Relaxed point defects in Ag2HgGeTe3S (Cm)

Each is one defect in a periodic cell, named by the atoms that it adds and removes. Nearby atoms may have rearranged, and its site needn't be the most stable one. Unless it was free, the lattice is the bulk crystal's, which may come from another functional.

Te in place of one Ag atom (Ag11Ge6Hg6S6Te19, charge +3), loosely relaxed in r2SCAN+rVV10:
48
Lattice="-4.2709 -8.7653 6.0591 4.2709 -8.7653 -6.0591 8.8581 -4.3827 6.0009" pbc="T T T"
Hg 5.855 -8.968 -2.864
S 4.131 -13.102 -1.529
Te 8.041 -13.246 -1.195
Te 3.748 -8.676 -1.107
Ag 8.689 -10.763 -0.21
Ag 4.246 -15.09 -0.058
Ag 4.47 -11.164 -0.032
Ag 0.148 -10.292 0.13
Ag 4.358 -6.194 0.069
Te 10.838 -15.188 1.473
Te 6.397 -15.526 1.633
Te 10.72 -10.986 1.612
Te 6.583 -10.818 1.637
Te 6.527 -6.769 1.612
Te 2.056 -6.402 1.629
Te 2.089 -2.381 1.623
Te 2.213 -11.074 1.679
Te 2.14 -15.175 1.847
Hg 5.715 -4.445 2.905
Hg 10.628 -17.506 3.037
Hg 5.857 -13.116 2.995
Hg 1.658 -8.723 3.101
Ge 6.075 -17.59 3.183
Ge 10.634 -13.244 3.179
Ge 6.213 -8.776 3.239
Ge 1.73 -13.009 3.339
Hg 10.508 -8.445 3.281
Ge 1.696 -4.391 3.255
S 8.677 -13.196 4.216
S 4.24 -17.539 4.423
S 4.311 -8.802 4.384
S -0.145 -13.089 4.532
Te 8.321 -17.282 4.805
Te 3.82 -13.15 4.904
Te 8.307 -8.893 4.867
Te -0.48 -8.834 4.903
Te 8.764 -19.954 5.935
Ag 8.838 -6.359 5.934
Ag 4.46 -15.652 5.983
Ag 8.853 -11.462 5.968
Ag 4.564 -10.656 5.967
Ag 4.352 -6.977 6.028
Ag 0.176 -11.255 6.195
Te 6.648 -15.169 7.518
Te 6.634 -11.121 7.668
Te 2.36 -10.868 7.759
Ge 6.368 -13.203 9.207
S 4.397 -13.404 10.251

Te in place of one Ag atom (Ag11Ge6Hg6S6Te19, charge +1), relaxed in r2SCAN+rVV10:
48
Lattice="-4.2709 -8.7653 6.0591 4.2709 -8.7653 -6.0591 8.8581 -4.3827 6.0009" pbc="T T T"
Hg 6.129 -9.222 -2.487
S 4.093 -13.102 -1.543
Te 8.166 -13.214 -1.265
Te 3.79 -8.804 -1.068
Ag 9.04 -10.838 -0.099
Ag 4.3 -6.248 -0.084
Ag 4.064 -15.024 0.031
Ag 0.031 -7.066 0.025
Ag 4.456 -11.306 0.123
Te 0.498 -16.189 0.55
Te 6.337 -15.441 1.516
Te 10.773 -15.264 1.498
Te 6.708 -10.787 1.544
Te 6.503 -6.729 1.477
Te 1.862 -2.407 1.635
Te 11.155 -11.103 1.651
Te 2.081 -11.006 1.653
Te 2.099 -6.428 1.709
Te 2.399 -15.214 2.392
Hg 5.874 -4.316 2.816
Hg 5.968 -13.074 2.991
Ge 6.147 -17.457 3.149
Hg 10.316 -17.507 3.109
Hg 1.254 -8.707 3.076
Ge 6.296 -8.735 3.134
Hg 10.571 -8.364 3.134
Ge 10.702 -13.27 3.163
Ge 1.702 -4.396 3.308
Ge 1.787 -12.904 3.398
S 8.765 -13.155 4.246
S 4.358 -8.762 4.193
S 4.359 -17.606 4.518
S -0.123 -13 4.557
Te 8.408 -8.923 4.735
Te 8.128 -17.628 4.838
Te 3.93 -12.934 4.935
Te -0.834 -8.727 4.917
Ag 8.964 -15.156 5.72
Ag 8.639 -6.348 5.776
Ag 4.44 -15.514 5.85
Ag 4.313 -7.011 5.933
Ag 4.564 -10.361 6.025
Ag -0.109 -11.119 6.199
Te 6.64 -15.064 7.422
Te 2.193 -10.677 7.543
Te 6.618 -11.043 7.655
Ge 6.073 -13.143 9.117
S 4.143 -13.247 10.193

Ag in place of one S atom (Ag13Ge6Hg6S5Te18, charge +1), relaxed in r2SCAN+rVV10:
48
Lattice="-4.2709 -8.7653 6.0591 4.2709 -8.7653 -6.0591 8.8581 -4.3827 6.0009" pbc="T T T"
Hg 5.576 -8.799 -3.12
Ag 8.344 -10.427 -2.735
S 4.137 -13.165 -1.608
Te 8.23 -13.088 -1.33
Te 3.619 -8.859 -1.167
Ag 4.134 -6.33 -0.244
Ag 0.102 -15.549 -0.021
Ag 4.441 -15.031 -0.035
Ag 4.335 -11.336 0.018
Ag 8.773 -10.782 0.056
Te 6.229 -6.773 1.538
Te 6.507 -15.616 1.638
Te 10.822 -15.138 1.584
Te 2.079 -11.162 1.641
Te 10.959 -11.043 1.623
Te 6.483 -10.76 1.568
Te 2.006 -2.455 1.582
Te 2.189 -15.238 1.707
Te 2.099 -6.501 1.687
Hg 6.063 -13.21 2.891
Hg 6.276 -4.322 2.889
Hg 10.307 -17.504 2.991
Hg 1.578 -8.853 3.132
Hg 10.406 -8.719 3.089
Ge 10.438 -13.098 3.172
Ge 6.192 -8.76 3.229
Ge 1.753 -13.173 3.277
Ge 1.734 -4.469 3.268
Ge 5.984 -17.512 3.478
S 8.567 -13.076 4.364
S 4.3 -8.731 4.389
S -0.082 -13.028 4.528
Te 3.95 -13.156 4.739
Te 8.264 -17.49 4.863
Te 8.265 -8.766 4.863
Te -0.504 -8.771 4.986
Ag 4.584 -10.706 5.823
Ag 8.887 -14.987 5.886
Ag 8.716 -6.233 5.906
Ag 8.824 -11.29 6.045
Ag 4.45 -6.869 6
Ag 0.237 -11.219 6.255
Ag 4.36 -15.135 6.546
Te 6.735 -15.162 7.725
Te 6.582 -11.106 7.675
Te 2.454 -10.66 7.708
Ge 6.325 -13.121 9.315
S 4.413 -13.072 10.469

Ag in place of one S atom (Ag13Ge6Hg6S5Te18, charge -1), loosely relaxed in r2SCAN+rVV10:
48
Lattice="-4.2709 -8.7653 6.0591 4.2709 -8.7653 -6.0591 8.8581 -4.3827 6.0009" pbc="T T T"
Hg 6.586 -8.711 -1.803
S 4.184 -13.234 -1.498
Te 8.199 -12.993 -1.316
Te 3.609 -8.65 -1.177
Ag 8.422 -10.275 -0.264
Ag 4.276 -11.142 -0.172
Ag -0.073 -15.579 0.12
Ag -0.029 -10.577 0.077
Ag 4.406 -6.21 0.056
Ag 4.139 -15.112 0.178
Te 10.625 -11.041 1.437
Te 6.638 -6.757 1.538
Te 6.46 -15.543 1.605
Te 10.852 -15.106 1.562
Te 6.364 -10.79 1.61
Te 2.135 -11.188 1.691
Te 2.121 -6.463 1.671
Te 1.798 -2.308 1.731
Te 1.977 -15.434 1.913
Hg 6.183 -4.328 2.845
Ag 4.216 -19.24 3.018
Hg 5.967 -13.185 2.988
Hg 10.524 -8.711 3.021
Hg 10.617 -17.46 3.057
Hg 1.626 -8.832 3.08
Ge 10.456 -13.065 3.165
Ge 6.179 -8.736 3.222
Ge 1.726 -4.417 3.244
Ge 1.743 -13.243 3.267
Ge 6.178 -17.322 3.629
S 8.58 -13.14 4.378
S -0.111 -13.075 4.53
S 4.309 -8.722 4.456
Te -0.556 -8.796 4.839
Te 8.324 -8.783 4.805
Te 8.547 -17.48 4.872
Te 3.847 -13.403 4.893
Ag 4.469 -16.231 5.473
Ag 4.527 -10.846 5.737
Ag 8.701 -6.235 5.773
Ag 8.833 -11.3 6.026
Ag 4.424 -6.779 6.002
Ag -0.001 -11.222 6.275
Te 6.418 -15.172 7.476
Te 6.55 -11.074 7.607
Te 2.353 -10.574 7.697
Ge 6.257 -13.141 9.18
S 4.415 -13.007 10.432

Ag in place of one S atom (Ag13Ge6Hg6S5Te18, charge -3), relaxed in r2SCAN+rVV10:
48
Lattice="-4.2709 -8.7653 6.0591 4.2709 -8.7653 -6.0591 8.8581 -4.3827 6.0009" pbc="T T T"
Hg 6.406 -8.706 -1.856
S 4.2 -13.174 -1.515
Te 8.249 -13.005 -1.396
Te 3.591 -8.615 -1.131
Ag 8.222 -10.459 -0.179
Ag 4.157 -11.14 -0.085
Ag 4.32 -6.076 0.083
Ag 4.223 -14.84 0.408
Te 10.561 -11.12 1.399
Te 10.933 -15.154 1.546
Te 6.583 -6.766 1.488
Te 6.605 -15.393 1.66
Te 1.979 -11.058 1.729
Te 6.247 -10.855 1.724
Te 2.076 -6.454 1.695
Te 1.862 -2.27 1.728
Te 1.921 -15.305 1.88
Hg 10.485 -8.679 2.813
Hg 6.405 -4.36 2.949
Ag 4.25 -19.01 3.095
Ge 10.495 -13.117 3.144
Ge 6.173 -8.707 3.206
Ge 1.751 -4.38 3.237
Hg 6.027 -13.208 3.288
Ge 1.644 -13.142 3.291
Hg 1.648 -8.762 3.326
Ge 6.392 -17.35 3.478
S 8.66 -13.159 4.423
S -0.238 -12.965 4.52
S 4.345 -8.711 4.501
Te 8.718 -17.51 4.75
Te 8.354 -8.771 4.724
Te 3.725 -13.469 4.92
Te -0.374 -8.543 5.146
Ag 4.553 -16.58 5.192
Ag 4.531 -10.915 5.688
Ag 8.771 -6.244 5.725
Ag 8.809 -11.247 6.013
Ag 4.499 -6.712 5.973
Ag 8.721 -19.935 6.109
Ag 8.648 -15.052 6.114
Ag -0.017 -11.097 6.309
Te 6.112 -15.344 7.088
Te 6.538 -11.291 7.565
Te 2.402 -10.666 7.639
Hg 6.423 -8.894 8.882
Ge 6.414 -13.437 9.276
S 4.436 -12.985 10.444

Ag in place of one Te atom (Ag13Ge6Hg6S6Te17, charge +1), loosely relaxed in r2SCAN+rVV10:
48
Lattice="-4.2709 -8.7653 6.0591 4.2709 -8.7653 -6.0591 8.8581 -4.3827 6.0009" pbc="T T T"
Hg 5.645 -8.502 -3.172
S 4.178 -13.136 -1.531
Te 8.176 -13.039 -1.207
Te 3.671 -8.796 -1.164
Ag 4.263 -15.193 -0.133
Ag 4.361 -6.305 -0.111
Ag 4.374 -11.222 0.032
Ag 0.062 -6.877 0.023
Ag 0.012 -10.553 0.141
Ag 8.897 -10.568 0.052
Ag -0.094 -2.002 0.134
Te 10.663 -15.185 1.543
Te 6.51 -6.76 1.536
Te 6.559 -10.756 1.582
Te 6.27 -15.401 1.711
Te 2.139 -11.268 1.666
Te 11.019 -11.092 1.704
Te 2.158 -6.398 1.69
Te 2.092 -2.263 1.701
Ag 3.416 -15.508 2.817
Hg 1.535 -8.84 2.982
Hg 5.961 -4.444 2.974
Hg 10.523 -17.538 3.052
Hg 10.498 -8.724 3.137
Ge 6.308 -17.549 3.243
Ge 1.915 -13.432 3.22
Ge 10.483 -13.183 3.208
Ge 6.216 -8.736 3.216
Hg 6.102 -12.938 3.252
Ge 1.773 -4.345 3.295
S 4.292 -8.733 4.336
S 4.369 -17.533 4.364
S 0.019 -13.147 4.42
S 8.623 -13.158 4.45
Te 8.387 -17.457 4.879
Te -0.564 -8.878 4.886
Te 8.294 -8.803 4.852
Te 3.915 -12.944 4.956
Ag 8.368 -20.068 5.55
Ag 4.46 -15.515 5.823
Ag 4.222 -6.825 5.93
Ag 0.093 -11.343 6.121
Ag 4.587 -10.361 6.124
Te 6.546 -15.213 7.627
Te 6.65 -11.146 7.709
Te 2.29 -10.792 7.663
Ge 6.223 -13.209 9.255
S 4.339 -13.378 10.427

Ag in place of one Te atom (Ag13Ge6Hg6S6Te17, charge -1), loosely relaxed in r2SCAN+rVV10:
48
Lattice="-4.2709 -8.7653 6.0591 4.2709 -8.7653 -6.0591 8.8581 -4.3827 6.0009" pbc="T T T"
Hg 5.573 -8.95 -2.145
S 4.322 -13.115 -1.604
Te 8.247 -13.216 -1.259
Ag 3.37 -8.36 -0.545
Ag 4.533 -10.939 -0.374
Ag 8.664 -10.695 -0.128
Ag 4.141 -15.047 -0.014
Ag 4.447 -5.821 0.11
Ag -0.031 -1.895 0.117
Ag -0.052 -15.638 0.161
Te 2.239 -11.201 1.408
Te 2.057 -6.547 1.423
Te 6.421 -15.57 1.543
Te 10.701 -11.257 1.649
Te 6.428 -10.807 1.622
Te 6.512 -6.755 1.579
Te 2.139 -2.303 1.709
Te 2.087 -15.479 1.826
Te 10.877 -15.012 1.805
Hg 1.683 -8.924 2.936
Hg 10.241 -8.823 2.859
Hg 6.019 -13.237 3.046
Hg 10.517 -17.427 3.091
Ge 1.845 -13.252 3.091
Hg 6.217 -4.383 3.108
Ge 6.254 -17.57 3.221
Ge 6.125 -8.771 3.221
Ge 1.894 -4.427 3.152
Ge 10.438 -13.062 3.639
S -0.085 -13.166 4.228
S 4.368 -17.547 4.378
S 8.32 -13.192 4.433
S 4.269 -8.71 4.449
Te 3.846 -13.108 4.803
Te -0.409 -8.809 4.808
Te 8.216 -8.689 4.826
Te 8.325 -17.59 4.854
Ag 4.475 -15.604 5.879
Ag 8.617 -11.218 5.899
Ag 8.823 -15.051 5.994
Ag -0.03 -11.388 5.984
Ag 4.452 -10.626 6.021
Ag 4.553 -6.862 6.141
Te 6.545 -15.168 7.633
Te 2.172 -10.823 7.621
Te 6.541 -11.081 7.734
Ge 6.271 -13.164 9.291
S 4.427 -13.148 10.557

Ag in place of one Te atom (Ag13Ge6Hg6S6Te17, charge -3), loosely relaxed in r2SCAN+rVV10:
48
Lattice="-4.2709 -8.7653 6.0591 4.2709 -8.7653 -6.0591 8.8581 -4.3827 6.0009" pbc="T T T"
Hg 5.257 -8.727 -1.721
S 4.235 -12.956 -1.519
Te 8.106 -13.09 -1.387
Ag 2.67 -8.773 -0.293
Ag 8.778 -10.631 -0.222
Ag 4.526 -10.946 -0.079
Ag 0.108 -10.524 -0.124
Ag 0.082 -15.674 0.025
Ag 3.954 -14.966 -0.009
Ag 4.509 -6.524 -0.035
Ag 0.101 -1.858 0.016
Te 6.377 -15.566 1.427
Te 10.827 -15.093 1.495
Te 10.813 -11.198 1.523
Te 2.223 -11.09 1.523
Te 2.19 -6.47 1.512
Te 6.629 -10.806 1.638
Te 6.668 -6.767 1.626
Te 2.041 -15.808 1.911
Te 2.055 -1.668 1.916
Hg 10.718 -17.411 3.022
Ge 1.649 -13.412 3.029
Hg 5.932 -13.251 3.003
Hg 1.686 -8.785 2.959
Hg 6.075 -4.376 3.01
Ge 1.705 -4.097 2.972
Hg 10.651 -8.903 3.084
Ge 6.362 -17.532 3.169
Ge 6.348 -8.785 3.269
Ge 10.472 -13.156 3.365
S 8.314 -13.208 4.196
S 4.488 -17.449 4.339
S 4.425 -8.782 4.391
S -0.102 -13.291 4.575
Te 3.767 -13.162 4.73
Te 8.493 -17.557 4.763
Te -0.421 -8.751 4.783
Te 8.463 -8.78 4.881
Ag 4.639 -15.548 5.907
Ag 8.914 -11.476 5.875
Ag 4.422 -6.779 5.898
Ag 4.496 -10.723 5.962
Ag -0.257 -11.275 6.116
Te 2.17 -10.791 7.55
Te 6.72 -15.247 7.636
Te 6.666 -11.099 7.599
Ge 6.351 -13.165 9.171
S 4.475 -13.149 10.373

Ag in place of one Te atom (Ag13Ge6Hg6S6Te17, charge -2, atomic moments summing to 0.7 μB), relaxed in r2SCAN+rVV10:
48
Lattice="-4.2709 -8.7653 6.0591 4.2709 -8.7653 -6.0591 8.8581 -4.3827 6.0009" pbc="T T T"
Hg 5.316 -8.717 -1.812
S 4.246 -12.982 -1.565
Te 8.198 -13.119 -1.316
Ag 2.72 -8.76 -0.332
Ag 4.53 -10.946 -0.164
Ag 8.806 -10.618 -0.195
Ag 0.085 -10.515 -0.095
Ag 4.522 -6.512 -0.091
Ag 0.07 -15.617 0.01
Ag 4.018 -14.959 -0.024
Ag 0.078 -1.914 0.012
Te 6.392 -15.564 1.438
Te 10.844 -15.078 1.546
Te 2.223 -11.118 1.506
Te 2.192 -6.431 1.494
Te 10.825 -11.208 1.552
Te 6.595 -10.798 1.599
Te 6.643 -6.766 1.608
Te 2.049 -15.565 1.875
Te 2.069 -1.939 1.88
Hg 10.61 -17.433 2.972
Hg 5.93 -13.238 2.967
Hg 10.535 -8.878 3.014
Hg 1.7 -8.779 2.957
Hg 6.136 -4.368 3.014
Ge 1.711 -13.313 3.138
Ge 1.805 -4.206 3.116
Ge 6.319 -17.53 3.169
Ge 6.308 -8.786 3.24
Ge 10.422 -13.144 3.393
S 8.283 -13.195 4.23
S 4.429 -17.476 4.318
S 4.394 -8.78 4.38
S -0.107 -13.283 4.521
Te 8.432 -17.526 4.768
Te 3.82 -13.146 4.777
Te -0.411 -8.758 4.803
Te 8.401 -8.797 4.865
Ag 4.618 -15.588 5.895
Ag 8.894 -11.456 5.897
Ag 4.466 -6.829 5.937
Ag 4.505 -10.683 5.987
Ag -0.195 -11.3 6.09
Te 6.69 -15.23 7.635
Te 6.661 -11.115 7.623
Te 2.181 -10.791 7.561
Ge 6.339 -13.171 9.209
S 4.478 -13.152 10.441

Ag in place of one Hg atom (Ag13Ge6Hg5S6Te18, charge -1), relaxed in r2SCAN+rVV10:
48
Lattice="-4.2709 -8.7653 6.0591 4.2709 -8.7653 -6.0591 8.8581 -4.3827 6.0009" pbc="T T T"
Ag 6.134 -8.785 -2.836
S 4.208 -13.155 -1.628
Te 8.156 -13.149 -1.234
Te 3.839 -8.768 -1.23
Ag 4.364 -11.222 -0.083
Ag 8.756 -10.666 -0.073
Ag 4.377 -6.309 -0.091
Ag 0.016 -15.649 -0.002
Ag 4.293 -14.999 0.01
Ag 0.012 -1.865 0.008
Te 6.485 -15.52 1.586
Te 10.852 -15.172 1.565
Te 2.148 -11.11 1.623
Te 10.871 -11.138 1.59
Te 6.5 -10.795 1.584
Te 6.503 -6.744 1.585
Te 2.147 -6.432 1.606
Te 2.109 -15.24 1.688
Te 2.111 -2.313 1.679
Hg 10.483 -17.521 3.049
Hg 1.583 -8.768 3.006
Hg 6.032 -4.384 3.023
Hg 6.097 -13.155 3.064
Hg 10.472 -8.784 3.053
Ge 6.205 -17.537 3.226
Ge 1.809 -13.176 3.191
Ge 10.606 -13.162 3.235
Ge 6.206 -8.771 3.21
Ge 1.797 -4.374 3.184
S 4.329 -17.525 4.423
S -0.052 -13.135 4.436
S 8.688 -13.147 4.397
S 4.314 -8.77 4.381
Te 8.307 -17.544 4.826
Te 3.905 -13.139 4.832
Te 8.292 -8.741 4.831
Te -0.483 -8.752 4.878
Ag 4.497 -15.615 5.994
Ag 8.872 -15.052 5.969
Ag 8.855 -11.235 5.966
Ag 4.486 -10.648 5.984
Ag 4.452 -6.88 5.968
Ag 0.035 -11.267 6.05
Te 6.609 -11.124 7.648
Te 2.226 -10.787 7.638
Te 6.626 -15.182 7.654
Ge 6.29 -13.151 9.27
S 4.397 -13.145 10.446

Hg in place of one S atom (Ag12Ge6Hg7S5Te18, charge +2), relaxed in r2SCAN+rVV10:
48
Lattice="-4.2709 -8.7653 6.0591 4.2709 -8.7653 -6.0591 8.8581 -4.3827 6.0009" pbc="T T T"
Hg 5.615 -8.809 -3.141
S 4.223 -13.116 -1.683
Te 8.26 -13.147 -1.253
Te 3.659 -8.902 -1.199
Ag 4.025 -6.335 -0.319
Ag 4.266 -15.054 -0.168
Ag 4.344 -11.369 0.018
Ag 0.048 -10.554 0.016
Ag 0.065 -1.776 0.23
Ag 8.696 -10.987 0.337
Te 6.404 -15.448 1.502
Te 2.037 -15.265 1.541
Te 10.784 -15.102 1.518
Te 6.054 -6.798 1.582
Te 2.031 -6.439 1.625
Te 2.307 -2.352 1.643
Te 2.11 -11.177 1.66
Te 11.018 -11.024 1.653
Te 6.391 -10.822 1.697
Ge 6.398 -17.546 3.03
Hg 10.583 -17.497 2.961
Hg 1.699 -8.796 3.107
Hg 10.33 -8.721 3.072
Hg 6.258 -4.406 3.08
Ge 1.731 -13.252 3.18
Hg 6.122 -13.193 3.193
Ge 10.465 -13.099 3.165
Ge 1.861 -4.383 3.22
Ge 6.126 -8.773 3.294
S -0.119 -13.082 4.405
S 8.61 -13.073 4.425
Hg 4.027 -17.724 4.457
S 4.244 -8.879 4.48
Te 8.367 -17.378 4.722
Te 3.837 -13.479 4.796
Te -0.498 -8.808 4.849
Te 8.234 -8.607 4.879
Ag 8.811 -19.89 5.728
Ag 4.606 -11.007 5.717
Ag 8.769 -11.117 5.942
Ag 0.31 -11.257 6.024
Ag 4.373 -6.895 5.954
Ag 4.189 -15.691 6.465
Te 6.586 -15.199 7.591
Te 6.563 -11.135 7.629
Te 2.472 -10.874 7.598
Ge 6.281 -13.183 9.239
S 4.416 -13.212 10.485

Hg in place of one S atom (Ag12Ge6Hg7S5Te18, charge -2), relaxed in r2SCAN+rVV10:
48
Lattice="-4.2709 -8.7653 6.0591 4.2709 -8.7653 -6.0591 8.8581 -4.3827 6.0009" pbc="T T T"
Hg 6.96 -8.554 -2.145
S 4.269 -13.149 -1.668
Te 3.953 -8.852 -1.547
Ag 3.953 -6.385 -0.401
Ag 4.077 -11.187 -0.154
Ag 0.014 -1.828 0.038
Ag 4.256 -14.881 0.105
Ag 8.374 -11.432 0.467
Te 6.513 -15.643 1.422
Te 10.809 -15.236 1.474
Te 1.893 -11.056 1.526
Te 1.979 -6.423 1.534
Te 1.998 -15.255 1.631
Te 10.802 -11.267 1.578
Te 5.971 -6.808 1.594
Te 6.107 -10.941 1.711
Te 2.093 -2.15 1.735
Hg 10.432 -8.872 2.93
Hg 6.457 -4.36 2.875
Hg 10.687 -17.578 2.999
Hg 6.169 -13.474 3.068
Ge 1.698 -13.162 3.06
Hg 1.683 -8.743 3.081
Ge 1.823 -4.311 3.075
Ge 6.051 -17.645 3.179
Ge 10.557 -13.307 3.218
Ge 6.15 -8.828 3.207
S 8.591 -13.244 4.333
S -0.156 -13.082 4.332
S 4.281 -8.808 4.424
Te 8.401 -17.617 4.542
Te 4.04 -4.385 4.505
Te 3.854 -13.057 4.611
Te 8.274 -8.699 4.752
Te -0.448 -8.691 4.932
Hg 4.869 -17.599 5.816
Ag 8.78 -11.248 5.753
Ag 4.45 -6.762 5.812
Ag 8.756 -19.981 5.929
Ag 8.568 -15.217 5.87
Ag 4.56 -10.696 5.985
Ag -0.086 -11.288 6.056
Ag 3.98 -15 6.432
Te 2.231 -10.832 7.442
Te 6.408 -15.201 7.611
Te 6.666 -11.19 7.588
Ge 6.385 -13.166 9.263
S 4.444 -13.16 10.422

Hg in place of one Te atom (Ag12Ge6Hg7S6Te17, charge +2), loosely relaxed in r2SCAN+rVV10:
48
Lattice="-4.2709 -8.7653 6.0591 4.2709 -8.7653 -6.0591 8.8581 -4.3827 6.0009" pbc="T T T"
Hg 5.993 -9.067 -2.755
S 4.134 -13.115 -1.587
Te 8.152 -13.136 -1.154
Te 3.793 -8.691 -1.115
Ag 4.324 -15.135 -0.188
Ag 4.391 -6.138 -0.063
Ag 4.41 -11.216 -0.009
Ag 8.875 -10.663 0.003
Ag 0.043 -10.589 -0.009
Ag 0.032 -6.889 -0.028
Te 10.788 -15.162 1.535
Te 6.304 -15.487 1.639
Hg 1.995 -15.38 1.64
Te 2.144 -11.125 1.609
Te 6.562 -10.793 1.608
Te 6.498 -6.738 1.591
Te 2.133 -6.4 1.643
Te 2.08 -2.446 1.598
Te 11.016 -11.065 1.663
Hg 10.367 -17.515 2.976
Hg 1.571 -8.75 3.039
Hg 10.326 -8.723 3.035
Hg 5.934 -4.436 3.029
Hg 6.021 -13.073 3.083
Ge 10.589 -13.155 3.194
Ge 6.155 -8.763 3.211
Ge 6.126 -17.552 3.25
Ge 1.855 -13.113 3.28
Ge 1.776 -4.415 3.324
S 8.697 -13.134 4.373
S -0.056 -13.037 4.41
S 4.25 -8.763 4.373
S 4.259 -17.513 4.495
Te 8.274 -17.454 4.84
Te 8.222 -8.804 4.845
Te 3.907 -13.054 4.909
Te -0.542 -8.844 4.897
Ag 8.657 -20.009 5.734
Ag 4.504 -15.539 5.989
Ag 4.298 -6.918 6.029
Ag 8.795 -6.348 5.995
Ag 0.133 -11.278 6.142
Ag 4.53 -10.519 6.063
Te 6.638 -15.198 7.642
Te 6.639 -11.122 7.673
Te 2.274 -10.826 7.724
Ge 6.252 -13.175 9.237
S 4.386 -13.251 10.441

Hg in place of one Te atom (Ag12Ge6Hg7S6Te17, charge -2), loosely relaxed in r2SCAN+rVV10:
48
Lattice="-4.2709 -8.7653 6.0591 4.2709 -8.7653 -6.0591 8.8581 -4.3827 6.0009" pbc="T T T"
Hg 5.612 -8.851 -2.128
S 4.185 -13.066 -1.67
Te 8.106 -13.143 -1.304
Ag 8.763 -10.647 -0.187
Hg 3.513 -8.721 -0.244
Ag 4.086 -14.944 -0.051
Ag 4.548 -11.377 0.027
Ag -0.034 -15.646 0.086
Ag 4.531 -6.014 0.099
Ag -0.026 -1.846 0.051
Te 6.375 -15.527 1.501
Te 2.136 -11.123 1.481
Te 2.127 -6.503 1.483
Te 10.786 -15.062 1.578
Te 10.761 -11.213 1.594
Te 6.594 -10.826 1.668
Te 6.601 -6.741 1.663
Te 2.082 -2.117 1.748
Te 2.07 -15.465 1.789
Hg 10.469 -17.422 2.942
Hg 10.342 -8.882 2.982
Hg 1.664 -8.825 3.019
Ge 1.754 -13.254 3.09
Hg 6.012 -13.24 3.124
Hg 6.072 -4.352 3.086
Ge 1.767 -4.326 3.056
Ge 6.253 -17.526 3.183
Ge 6.171 -8.789 3.251
Ge 10.519 -13.149 3.528
S 8.367 -13.176 4.332
S 4.377 -17.48 4.354
S -0.124 -13.208 4.367
S 4.266 -8.787 4.406
Te 8.352 -17.575 4.778
Te 3.794 -13.135 4.8
Te -0.453 -8.76 4.826
Te 8.26 -8.72 4.875
Ag 4.555 -15.586 5.925
Ag 8.793 -15.02 5.902
Ag 8.78 -11.299 5.882
Ag -0.123 -11.347 6.025
Ag 4.458 -10.675 6.023
Ag 4.417 -6.846 5.979
Te 2.146 -10.799 7.599
Te 6.61 -15.219 7.681
Te 6.605 -11.117 7.657
Ge 6.278 -13.159 9.252
S 4.408 -13.124 10.467

Hg in place of one Te atom (Ag12Ge6Hg7S6Te17, charge +1, atomic moments summing to 0.7 μB), loosely relaxed in r2SCAN+rVV10:
48
Lattice="-4.2709 -8.7653 6.0591 4.2709 -8.7653 -6.0591 8.8581 -4.3827 6.0009" pbc="T T T"
Hg 6.013 -9.064 -2.755
S 4.143 -13.076 -1.543
Te 8.15 -13.117 -1.169
Te 3.799 -8.643 -1.137
Ag 4.334 -15.129 -0.193
Ag 4.399 -11.133 0.008
Ag 8.862 -10.64 0
Ag 0.058 -10.532 0.012
Ag 0.03 -6.898 -0.006
Ag 4.363 -6.127 -0.001
Hg 1.961 -15.506 1.49
Te 10.789 -15.16 1.545
Te 6.317 -15.474 1.637
Te 2.129 -11.196 1.617
Te 11.01 -11.063 1.639
Te 6.565 -10.8 1.624
Te 6.504 -6.74 1.593
Te 2.079 -2.458 1.607
Te 2.119 -6.429 1.687
Hg 10.407 -17.516 3.018
Hg 1.569 -8.843 2.993
Hg 5.915 -4.426 2.995
Hg 5.978 -13.076 3.11
Hg 10.468 -8.719 3.131
Ge 6.14 -17.541 3.245
Ge 1.761 -13.287 3.238
Ge 10.592 -13.138 3.182
Ge 6.185 -8.761 3.219
Ge 1.756 -4.421 3.327
S 8.697 -13.118 4.355
S 4.284 -8.752 4.378
S 4.269 -17.494 4.486
S -0.11 -13.018 4.488
Te 8.266 -8.801 4.849
Te 8.276 -17.423 4.853
Te 3.853 -13.069 4.905
Te -0.528 -8.83 4.874
Ag 8.616 -20.008 5.659
Ag 4.505 -15.523 5.996
Ag 4.535 -10.56 6.026
Ag 4.309 -6.894 6.023
Ag 8.793 -6.326 6.005
Ag 0.148 -11.23 6.166
Te 6.642 -15.189 7.638
Te 6.631 -11.114 7.678
Te 2.297 -10.809 7.73
Ge 6.259 -13.176 9.233
S 4.367 -13.272 10.398

Hg in place of one Te atom (Ag12Ge6Hg7S6Te17, charge -1, atomic moments summing to 0.6 μB), loosely relaxed in r2SCAN+rVV10:
48
Lattice="-4.2709 -8.7653 6.0591 4.2709 -8.7653 -6.0591 8.8581 -4.3827 6.0009" pbc="T T T"
Hg 5.92 -8.892 -2.428
S 4.225 -13.105 -1.685
Te 8.164 -13.189 -1.256
Hg 3.749 -8.676 -0.699
Ag 4.203 -15.006 -0.096
Ag 8.77 -10.715 -0.116
Ag 4.473 -11.376 0.01
Ag -0.061 -15.616 0.096
Ag 4.474 -5.982 0.099
Te 2.103 -11.131 1.457
Te 2.12 -6.512 1.473
Te 6.4 -15.517 1.56
Te 6.53 -10.794 1.633
Te 6.553 -6.738 1.641
Te 2.077 -2.295 1.641
Te 2.106 -15.36 1.712
Te 10.801 -15.044 1.697
Te 10.784 -11.219 1.679
Hg 10.433 -17.442 2.997
Hg 1.68 -8.833 2.999
Hg 10.249 -8.838 2.954
Ge 1.791 -13.214 3.111
Hg 5.977 -13.188 3.075
Ge 1.832 -4.404 3.12
Hg 6.129 -4.373 3.118
Ge 6.225 -17.535 3.21
Ge 6.12 -8.772 3.241
Ge 10.425 -13.122 3.585
S -0.11 -13.213 4.31
S 8.31 -13.144 4.4
S 4.234 -8.759 4.426
S 4.385 -17.513 4.452
Te 8.305 -17.564 4.824
Te 3.804 -13.067 4.814
Te -0.438 -8.801 4.831
Te 8.19 -8.728 4.876
Ag 4.499 -15.519 5.909
Ag 8.738 -15.021 5.929
Ag 8.736 -11.262 5.94
Ag -0.033 -11.377 5.982
Ag 4.452 -10.602 6.078
Ag 4.461 -6.884 6.063
Ag 8.751 -6.267 6.057
Te 2.14 -10.808 7.638
Te 6.557 -15.194 7.689
Te 6.578 -11.113 7.709
Ge 6.259 -13.161 9.296
S 4.393 -13.124 10.525
